Relaxed structures: Pm-3m ScRh3(100) on Fm-3m TaN(100)

5 cells of ScRh3(100) on 8 of TaN(100), with [02-1] along [001]; the film is strained by +0.9% and +0.9% in the plane and −0.9% along its normal. The learned potential PET-MAD placed the film on the substrate, for up to three pairs of terminations. DFT then relaxed up to 6 Å on each side of the interface, with the rest of the substrate held and the rest of the film rigid, and the same atoms of each slab alone.

The interface (48 N, 45 Rh, 15 Sc and 48 Ta atoms), relaxed in r2SCAN+rVV10:
156
Lattice="6.2063 6.2063 0 -6.2063 6.2063 0 0 0 38.4" pbc="T T F"
N -0.277 3.003 7.534
N 2.826 3.003 7.534
N -3.381 6.106 7.534
N -0.277 6.106 7.534
N 2.826 6.106 7.534
N 5.929 6.106 7.534
N -0.277 9.209 7.534
N 2.826 9.209 7.534
Ta 1.272 1.448 7.895
Ta -1.831 4.551 7.895
Ta 1.272 4.551 7.895
Ta 4.376 4.551 7.895
Ta -1.831 7.654 7.895
Ta 1.272 7.654 7.895
Ta 4.376 7.654 7.895
Ta 1.272 10.757 7.895
Ta -0.238 3.025 9.82
Ta 2.865 3.025 9.82
Ta -3.341 6.128 9.82
Ta -0.238 6.128 9.82
Ta 2.865 6.128 9.82
Ta 5.969 6.128 9.82
Ta -0.238 9.231 9.82
Ta 2.865 9.231 9.82
N 1.314 1.476 10.072
N -1.789 4.58 10.072
N 1.314 4.58 10.072
N 4.418 4.579 10.072
N -1.789 7.683 10.072
N 1.314 7.683 10.072
N 4.418 7.683 10.072
N 1.314 10.786 10.072
N -0.301 3.011 12.075
N 2.802 3.011 12.075
N -3.404 6.114 12.075
N -0.301 6.114 12.075
N 2.802 6.114 12.075
N 5.905 6.114 12.075
N -0.301 9.217 12.075
N 2.802 9.217 12.075
Ta 1.259 1.462 12.286
Ta -1.844 4.565 12.286
Ta 1.259 4.565 12.286
Ta 4.362 4.565 12.286
Ta -1.844 7.668 12.286
Ta 1.259 7.668 12.286
Ta 4.362 7.668 12.286
Ta 1.259 10.771 12.286
Ta -0.255 2.801 14.33
Ta 2.82 5.91 14.294
Ta -3.171 6.105 14.349
N -4.686 7.65 14.346
N 4.142 7.675 14.336
N -1.821 7.913 14.339
Ta -0.051 9.24 14.269
N -1.807 4.32 14.358
N 1.04 4.562 14.374
Ta -0.482 6.121 14.359
Ta 5.928 6.324 14.372
N 1.278 7.444 14.375
N -1.597 10.764 14.374
N 1.287 11.011 14.384
Ta 2.833 3.189 14.479
Ta 2.66 9.222 14.502
Ta 1.275 1.525 16.465
Ta 1.381 4.508 16.485
Ta 4.281 4.538 16.475
Ta -1.887 4.586 16.469
Ta -1.842 7.624 16.455
Ta 4.403 7.662 16.463
Ta 1.323 7.768 16.48
Ta 1.356 10.665 16.492
N -0.292 3.024 16.625
N -0.257 6.097 16.566
N 2.81 6.135 16.592
N 5.959 6.098 16.571
N -0.286 9.236 16.588
N -3.405 6.133 16.663
N 2.868 2.966 16.77
N 2.897 9.184 16.799
N 1.24 1.463 18.584
N -1.747 4.535 18.584
N 4.431 4.543 18.583
N 1.323 4.596 18.617
N -1.805 7.629 18.563
N 4.389 7.581 18.57
N 1.218 7.67 18.581
N 1.313 10.799 18.636
Ta -0.254 2.958 19.085
Ta -0.316 6.1 19.075
Ta 5.922 6.098 19.056
Ta -3.371 6.171 19.082
Ta 2.788 6.175 19.126
Ta -0.253 9.19 19.078
Ta 2.896 3.07 19.247
Ta 2.905 9.267 19.215
Rh 1.095 10.16 21.008
Rh 1.115 3.864 21.075
Rh -1.375 2.685 21.243
Rh 3.61 5.098 21.17
Rh -2.551 5.182 21.162
Rh -3.816 7.624 21.19
Rh 2.411 7.606 21.19
Rh -1.401 8.873 21.227
Rh -0.13 0.251 21.344
Rh -0.059 6.435 21.355
Rh 0.542 2.103 23.113
Rh -3.237 3.336 23.106
Rh 1.775 5.748 23.112
Rh -1.977 7.024 23.111
Rh -0.718 10.743 23.1
Sc 2.971 3.316 23.216
Sc -0.716 4.504 23.194
Sc -4.408 5.747 23.177
Sc 4.166 7.023 23.203
Sc 0.555 8.367 23.179
Rh -0.103 0.209 25.025
Rh -0.102 6.415 25.025
Rh -1.354 2.687 25.052
Rh 1.135 3.934 25.077
Rh -2.591 5.176 25.058
Rh 3.632 5.16 25.072
Rh -3.835 7.648 25.064
Rh 2.364 7.649 25.067
Rh -1.347 8.877 25.059
Rh 1.128 10.142 25.076
Rh 0.513 2.063 26.975
Rh -3.211 3.304 26.975
Sc 2.994 3.305 26.956
Sc -0.73 4.547 26.956
Sc -4.454 5.788 26.956
Rh 1.754 5.787 26.975
Rh -1.969 7.028 26.975
Sc 4.235 7.029 26.956
Sc 0.511 8.27 26.956
Rh -0.728 10.751 26.975
Rh -0.108 0.198 28.885
Rh -1.348 2.682 28.885
Rh 1.133 3.922 28.885
Rh -2.591 5.163 28.885
Rh 3.617 5.165 28.885
Rh -0.106 6.406 28.885
Rh -3.83 7.647 28.885
Rh 2.374 7.646 28.885
Rh -1.349 8.887 28.885
Rh 1.135 10.13 28.885
Rh 0.516 2.062 30.741
Rh -3.207 3.303 30.741
Rh 1.758 5.785 30.741
Rh -1.966 7.027 30.741
Rh -0.725 10.751 30.741
Sc 2.995 3.304 30.77
Sc -0.728 4.545 30.77
Sc -4.452 5.786 30.77
Sc 4.237 7.028 30.77
Sc 0.513 8.269 30.77

The strained slab of Pm-3m ScRh3(100) alone (45 Rh and 15 Sc atoms), relaxed in r2SCAN+rVV10:
60
Lattice="6.2063 6.2063 0 -6.2063 6.2063 0 0 0 23.04" pbc="T T F"
Rh -1.504 2.602 6.79
Rh 0.978 3.843 6.79
Rh -2.746 5.084 6.79
Rh 3.461 5.084 6.79
Rh -0.263 6.325 6.79
Rh 5.943 6.326 6.79
Rh -3.987 7.567 6.79
Rh 2.219 7.567 6.79
Rh -1.505 8.808 6.79
Rh 0.978 10.049 6.79
Rh 0.357 1.981 8.645
Sc 2.84 3.223 8.616
Sc -0.884 4.464 8.616
Sc -4.608 5.705 8.616
Rh 1.599 5.705 8.645
Rh -2.125 6.946 8.645
Sc 4.081 6.946 8.616
Sc 0.357 8.188 8.616
Rh 2.84 9.429 8.645
Rh -0.884 10.67 8.645
Rh -1.504 2.602 10.539
Rh 0.978 3.844 10.54
Rh -2.746 5.085 10.54
Rh 3.461 5.085 10.539
Rh -0.263 6.326 10.539
Rh 5.943 6.326 10.54
Rh -3.987 7.567 10.539
Rh 2.219 7.567 10.54
Rh -1.505 8.809 10.54
Rh 0.978 10.05 10.539
Sc 2.838 3.224 12.44
Sc -0.886 4.465 12.44
Sc -4.609 5.707 12.44
Sc 4.079 6.948 12.44
Sc 0.356 8.189 12.44
Rh 0.358 1.981 12.458
Rh 1.599 5.705 12.458
Rh -2.125 6.947 12.458
Rh 2.84 9.429 12.458
Rh -0.883 10.67 12.458
Rh -1.503 2.601 14.368
Rh 0.978 3.841 14.368
Rh -2.746 5.082 14.368
Rh 3.462 5.084 14.368
Rh -0.262 6.325 14.368
Rh 5.943 6.323 14.368
Rh -3.986 7.566 14.368
Rh 2.219 7.565 14.368
Rh -1.505 8.806 14.368
Rh 0.98 10.049 14.368
Rh 0.361 1.98 16.224
Rh 1.602 5.704 16.224
Rh -2.121 6.945 16.224
Rh 2.844 9.428 16.224
Rh -0.88 10.669 16.224
Sc 2.84 3.222 16.253
Sc -0.884 4.464 16.253
Sc -4.607 5.705 16.253
Sc 4.081 6.946 16.253
Sc 0.358 8.188 16.253

The interface (48 N, 45 Rh, 15 Sc and 48 Ta atoms), relaxed in r2SCAN+rVV10:
156
Lattice="6.2063 6.2063 0 -6.2063 6.2063 0 0 0 38.4" pbc="T T F"
N -0.277 3.003 7.608
N 2.826 3.003 7.608
N -3.381 6.106 7.608
N -0.277 6.106 7.608
N 2.826 6.106 7.608
N 5.929 6.106 7.608
N -0.277 9.209 7.608
N 2.826 9.209 7.608
Ta 1.272 1.448 7.969
Ta -1.831 4.551 7.969
Ta 1.272 4.551 7.969
Ta 4.376 4.551 7.969
Ta -1.831 7.654 7.969
Ta 1.272 7.654 7.969
Ta 4.376 7.654 7.969
Ta 1.272 10.757 7.969
Ta -0.238 3.025 9.895
Ta 2.865 3.025 9.895
Ta -3.341 6.128 9.895
Ta -0.238 6.128 9.895
Ta 2.865 6.128 9.895
Ta 5.969 6.128 9.895
Ta -0.238 9.231 9.895
Ta 2.865 9.231 9.895
N 1.314 1.476 10.146
N -1.789 4.58 10.146
N 1.314 4.58 10.146
N 4.418 4.579 10.146
N -1.789 7.683 10.146
N 1.314 7.683 10.146
N 4.418 7.683 10.146
N 1.314 10.786 10.146
N -0.301 3.011 12.149
N 2.802 3.011 12.149
N -3.404 6.114 12.149
N -0.301 6.114 12.149
N 2.802 6.114 12.149
N 5.905 6.114 12.149
N -0.301 9.217 12.149
N 2.802 9.217 12.149
Ta 1.259 1.462 12.361
Ta -1.844 4.565 12.361
Ta 1.259 4.565 12.361
Ta 4.362 4.565 12.361
Ta -1.844 7.668 12.361
Ta 1.259 7.668 12.361
Ta 4.362 7.668 12.361
Ta 1.259 10.771 12.361
Ta 2.941 3.133 14.343
Ta -0.402 9.278 14.346
N 1.255 1.706 14.434
Ta -0.454 3.079 14.411
Ta 2.745 6.144 14.383
Ta 6.092 6.134 14.375
Ta -3.531 6.193 14.393
Ta -0.101 6.21 14.375
N 1.339 7.894 14.427
Ta 3.018 9.29 14.398
N -1.811 4.839 14.485
N 1.248 4.499 14.599
N 4.413 4.723 14.642
N -1.841 7.633 14.587
N 4.402 7.55 14.567
N 1.311 10.665 14.58
Ta 1.285 1.353 16.533
Ta 1.289 7.619 16.538
N -0.253 2.943 16.601
N 2.828 3.01 16.606
Ta -1.805 4.521 16.586
N -0.243 6.089 16.594
N 2.824 6.097 16.628
N 5.885 6.15 16.602
N -3.283 6.15 16.591
N -0.234 9.245 16.57
N 2.757 9.269 16.593
Ta 1.292 4.546 16.834
Ta -1.794 7.721 16.829
Ta 4.35 7.692 16.791
Ta 1.253 10.825 16.789
Ta 4.399 4.58 16.884
N 1.273 1.473 18.603
N 1.273 7.71 18.609
Ta -0.046 3.245 18.823
N -1.815 4.616 18.79
Ta -3.628 5.927 18.813
Ta -0.478 6.412 18.828
Ta 3.041 9.02 18.805
Ta 2.804 3.046 18.939
Ta 5.921 6.114 18.896
Ta 2.849 6.191 18.93
Ta -0.321 9.243 18.889
N 1.225 4.898 19.02
N -2.128 7.648 19.05
N 4.669 7.726 19.004
N 1.305 10.515 19.001
N 4.342 4.593 19.147
Rh -1.843 4.563 20.841
Sc -0.754 1.975 21.324
Rh 1.845 3.218 21.302
Sc 4.367 4.579 21.311
Sc 0.759 5.639 21.31
Rh -5.512 5.901 21.287
Sc -2.921 7.147 21.336
Rh 3.025 7.095 21.319
Rh -0.505 8.242 21.286
Sc 1.773 9.678 21.327
Rh -0.051 3.918 23.145
Rh -3.629 5.21 23.148
Rh 1.26 1.453 23.166
Rh -2.489 2.777 23.151
Rh 2.509 5.154 23.182
Rh -1.187 6.352 23.151
Rh 4.96 6.421 23.185
Rh 1.249 7.668 23.166
Rh -2.43 8.919 23.181
Rh 0.015 10.184 23.18
Sc -0.615 2.081 25.081
Rh 1.871 3.302 25.1
Rh -1.84 4.564 25.13
Sc 4.365 4.564 25.11
Rh -5.552 5.824 25.104
Sc 0.645 5.789 25.082
Sc -3.064 7.051 25.079
Rh 3.104 7.06 25.101
Rh -0.581 8.277 25.104
Sc 1.879 9.546 25.079
Rh 1.262 1.46 27.009
Rh -2.462 2.701 27.009
Rh 0.022 3.944 27.008
Rh -3.702 5.186 27.008
Rh 2.503 5.184 27.009
Rh -1.221 6.425 27.009
Rh 4.987 6.427 27.008
Rh 1.263 7.668 27.008
Rh -2.46 8.909 27.008
Rh 0.02 10.149 27.009
Sc -0.599 2.086 28.915
Rh 1.884 3.324 28.941
Rh -1.84 4.566 28.941
Sc 4.366 4.569 28.915
Rh -5.564 5.807 28.941
Sc 0.643 5.81 28.915
Rh 3.125 7.048 28.941
Sc -3.081 7.051 28.915
Rh -0.599 8.289 28.941
Sc 1.884 9.534 28.915
Rh 1.263 1.458 30.741
Rh -2.461 2.699 30.741
Rh 0.025 3.945 30.742
Rh -3.699 5.187 30.742
Rh 2.504 5.182 30.741
Rh -1.22 6.423 30.741
Rh 4.99 6.428 30.742
Rh 1.266 7.669 30.742
Rh -2.458 8.911 30.742
Rh 0.022 10.147 30.741

The strained slab of Pm-3m ScRh3(100) alone (45 Rh and 15 Sc atoms), relaxed in r2SCAN+rVV10:
60
Lattice="6.2063 6.2063 0 -6.2063 6.2063 0 0 0 23.04" pbc="T T F"
Sc -0.48 2.041 6.76
Sc 4.485 4.523 6.76
Sc 0.761 5.765 6.76
Sc -2.962 7.006 6.76
Sc 2.002 9.488 6.76
Rh 2.003 3.282 6.872
Rh -1.721 4.523 6.872
Rh -5.444 5.764 6.872
Rh 3.245 7.006 6.872
Rh -0.48 8.247 6.872
Rh 1.382 1.42 8.68
Rh -2.341 2.661 8.68
Rh 0.141 3.903 8.68
Rh -3.583 5.144 8.68
Rh 2.624 5.144 8.68
Rh -1.1 6.385 8.68
Rh 5.106 6.385 8.68
Rh 1.382 7.626 8.68
Rh -2.341 8.868 8.68
Rh 0.141 10.109 8.68
Sc -0.48 2.041 10.599
Rh 2.003 3.282 10.632
Rh -1.721 4.523 10.632
Sc 4.485 4.524 10.599
Rh -5.445 5.764 10.632
Sc 0.762 5.765 10.599
Sc -2.962 7.006 10.599
Rh 3.244 7.005 10.632
Rh -0.48 8.247 10.632
Sc 2.003 9.489 10.599
Rh 1.381 1.419 12.52
Rh -2.342 2.66 12.52
Rh 0.142 3.903 12.519
Rh -3.582 5.145 12.519
Rh 2.623 5.143 12.52
Rh -1.101 6.384 12.52
Rh 5.107 6.386 12.519
Rh 1.383 7.627 12.519
Rh -2.341 8.868 12.519
Rh 0.14 10.108 12.52
Sc -0.479 2.045 14.426
Sc 4.486 4.527 14.426
Sc 0.762 5.769 14.426
Sc -2.962 7.01 14.426
Sc 2.003 9.492 14.426
Rh 2.003 3.283 14.452
Rh -1.72 4.525 14.452
Rh -5.444 5.766 14.452
Rh 3.245 7.007 14.452
Rh -0.479 8.248 14.452
Rh 1.382 1.417 16.252
Rh -2.341 2.658 16.252
Rh 0.144 3.904 16.253
Rh -3.58 5.146 16.253
Rh 2.624 5.141 16.252
Rh -1.1 6.382 16.252
Rh 5.109 6.387 16.253
Rh 1.385 7.628 16.253
Rh -2.338 8.87 16.253
Rh 0.141 10.106 16.252
